Relaxed crystal structures

Co3GaAl3 (R-3m), relaxed in r2SCAN:
{"group": "R-3m", "cell": {"a": 7.969, "c": 4.896}, "sites": [["Co", "9d", 0.5, 0, 0.5], ["Ga", "3a", 0, 0, 0], ["Al", "9e", 0.5, 0, 0]]}

LaCoSb2 (P4/nmm), relaxed in PBEsol:
{"group": "P4/nmm", "origin": 2, "cell": {"a": 4.347, "c": 9.928}, "sites": [["La", "2c", 0.25, 0.25, 0.2407], ["Co", "2a", 0.75, 0.25, 0], ["Sb", "2b", 0.75, 0.25, 0.5], ["Sb", "2c", 0.25, 0.25, 0.8709]]}
